Relaxed structures: P-3m1 Ta2C(0001) on Pm-3m LuMg(100)

5 cells of Ta2C(0001) on 3 of LuMg(100), with [1-100] along [011]; the film is strained by +1.5% and −2.4% in the plane and +0.5% along its normal. The learned potential PET-MAD placed the film on the substrate, for up to three pairs of terminations. DFT then relaxed up to 6 Å on each side of the interface, with the rest of the substrate held and the rest of the film rigid, and the same atoms of each slab alone.

The interface (15 C, 12 Lu, 12 Mg and 30 Ta atoms), relaxed in r2SCAN+rVV10:
69
Lattice="3.7097 3.7097 0 -7.4193 3.7097 0 0 0 40.96" pbc="T T F"
Mg -1.854 1.851 6.512
Mg -5.564 5.561 6.512
Mg -1.854 5.561 6.512
Lu -7.418 3.709 8.412
Lu -3.709 3.709 8.412
Lu 0.001 3.709 8.412
Mg -1.853 1.853 10.261
Mg -5.563 5.562 10.261
Mg -1.853 5.562 10.261
Lu 0 0 12.076
Lu -3.71 3.71 12.076
Lu 0 3.71 12.076
Mg -1.855 1.855 13.931
Mg 1.855 1.855 13.931
Mg -1.855 5.564 13.931
Lu -3.69 3.711 15.781
Lu -0.003 3.726 15.783
Lu 3.699 3.699 15.771
Mg -1.802 1.839 17.559
Mg 1.823 1.826 17.561
Mg -1.861 5.624 17.552
Lu -3.604 3.644 19.449
Lu -0.088 3.819 19.453
Lu -3.759 7.336 19.468
Ta -1.639 2.831 22.001
Ta -0.924 5.824 21.995
Ta 1.384 3.615 22.09
Ta -3.853 5.141 22.08
Ta 0.645 0.693 22.164
C -2.888 1.628 23.283
C 0.094 2.404 23.334
C -5.065 3.851 23.329
C -2.132 4.58 23.279
C 3.088 3.135 23.369
Ta -3.362 3.352 24.538
Ta -0.407 4.109 24.539
Ta -1.149 1.15 24.576
Ta 1.83 1.879 24.592
Ta -2.611 6.318 24.575
Ta 0.558 0.606 27.013
Ta -1.668 2.832 27.013
Ta 1.3 3.574 27.013
Ta -3.893 5.058 27.013
Ta -0.926 5.8 27.013
C -2.906 1.595 28.273
C 0.062 2.337 28.273
C 3.03 3.079 28.273
C -5.132 3.821 28.273
C -2.164 4.563 28.273
Ta -1.174 1.101 29.535
Ta 1.793 1.842 29.535
Ta -3.4 3.326 29.535
Ta -0.433 4.068 29.535
Ta -2.658 6.294 29.535
Ta 0.539 0.582 31.949
Ta -1.687 2.808 31.949
Ta 1.281 3.55 31.949
Ta -3.913 5.034 31.949
Ta -0.945 5.776 31.949
C -2.926 1.572 33.206
C 0.042 2.313 33.206
C 3.009 3.055 33.206
C -5.152 3.797 33.206
C -2.184 4.539 33.206
Ta -1.194 1.078 34.481
Ta 1.774 1.82 34.481
Ta -3.42 3.304 34.481
Ta -0.452 4.046 34.481
Ta -2.678 6.271 34.481

The strained slab of P-3m1 Ta2C(0001) alone (15 C and 30 Ta atoms), relaxed in r2SCAN+rVV10:
45
Lattice="3.7097 3.7097 0 -7.4193 3.7097 0 0 0 25.6" pbc="T T F"
Ta 0.64 0.68 6.61
Ta -1.586 2.906 6.61
Ta 1.381 3.648 6.61
Ta -3.812 5.131 6.61
Ta -0.844 5.873 6.61
C -2.829 1.668 7.837
C 0.139 2.41 7.837
C 3.106 3.152 7.837
C -5.055 3.894 7.837
C -2.087 4.636 7.837
Ta -1.103 1.17 9.083
Ta 1.865 1.912 9.083
Ta -3.328 3.396 9.083
Ta -0.361 4.138 9.083
Ta -2.587 6.364 9.083
Ta 0.591 0.633 11.54
Ta -1.635 2.859 11.54
Ta 1.332 3.601 11.54
Ta -3.861 5.085 11.54
Ta -0.893 5.827 11.54
C -2.874 1.623 12.801
C 0.094 2.365 12.801
C 3.062 3.107 12.801
C -5.1 3.849 12.801
C -2.132 4.59 12.801
Ta -1.142 1.128 14.062
Ta 1.826 1.87 14.062
Ta -3.368 3.354 14.062
Ta -0.4 4.096 14.062
Ta -2.626 6.321 14.062
Ta 0.571 0.61 16.477
Ta -1.655 2.835 16.477
Ta 1.313 3.577 16.477
Ta -3.88 5.061 16.477
Ta -0.913 5.803 16.477
C -2.894 1.599 17.734
C 0.074 2.341 17.734
C 3.042 3.083 17.734
C -5.12 3.825 17.734
C -2.152 4.567 17.734
Ta -1.162 1.105 19.009
Ta 1.806 1.847 19.009
Ta -3.388 3.331 19.009
Ta -0.42 4.073 19.009
Ta -2.646 6.299 19.009

The interface (15 C, 12 Lu, 12 Mg and 30 Ta atoms), relaxed in r2SCAN+rVV10:
69
Lattice="3.7097 3.7097 0 -7.4193 3.7097 0 0 0 40.32" pbc="T T F"
Lu 0.003 0.003 6.565
Lu -3.706 3.712 6.565
Lu 0.003 3.712 6.565
Mg -1.853 1.858 8.389
Mg 1.857 1.858 8.389
Mg -1.853 5.568 8.389
Lu -0.003 0.002 10.215
Lu -3.712 3.712 10.215
Lu -0.003 3.712 10.215
Mg -1.855 1.855 12.041
Mg 1.855 1.855 12.041
Mg -1.855 5.564 12.041
Lu 0 0 13.896
Lu -3.71 3.71 13.896
Lu 0 3.71 13.896
Mg -1.941 1.77 15.726
Mg -5.393 5.453 15.957
Mg -1.974 5.733 15.974
Lu -0.112 3.588 17.056
Lu -3.427 7.241 18.506
Lu -3.963 4.071 18.578
Mg -1.865 1.908 19.062
Mg 1.237 2.574 19.278
Mg -1.193 4.989 19.254
Ta -5.34 2.909 21.44
Ta -4.547 5.829 21.444
Ta -0.145 1.389 21.472
Ta -2.36 3.603 21.477
Ta 0.618 4.367 21.476
C -3.61 2.376 22.715
C -0.631 3.116 22.713
C 2.336 3.85 22.715
C -5.827 4.609 22.706
C -2.85 5.34 22.708
Ta -1.876 1.875 23.968
Ta 1.091 2.615 23.956
Ta -4.105 4.102 23.957
Ta -1.135 4.841 23.956
Ta -3.358 7.065 23.957
Ta -0.181 1.341 26.41
Ta -5.375 2.825 26.41
Ta -2.407 3.567 26.41
Ta 0.561 4.309 26.41
Ta -4.633 5.793 26.41
C -3.646 2.331 27.671
C -0.678 3.073 27.671
C 2.29 3.814 27.671
C -5.871 4.556 27.671
C -2.904 5.298 27.671
Ta -1.914 1.836 28.932
Ta 1.054 2.578 28.932
Ta -4.14 4.061 28.932
Ta -1.172 4.803 28.932
Ta -3.398 7.029 28.932
Ta -0.201 1.317 31.347
Ta -5.394 2.801 31.347
Ta -2.426 3.543 31.347
Ta 0.541 4.285 31.347
Ta -4.652 5.769 31.347
C -3.666 2.307 32.604
C -0.698 3.049 32.604
C 2.27 3.791 32.604
C -5.892 4.532 32.604
C -2.924 5.274 32.604
Ta -1.934 1.813 33.879
Ta 1.034 2.555 33.879
Ta -4.16 4.039 33.879
Ta -1.192 4.781 33.879
Ta -3.418 7.006 33.879
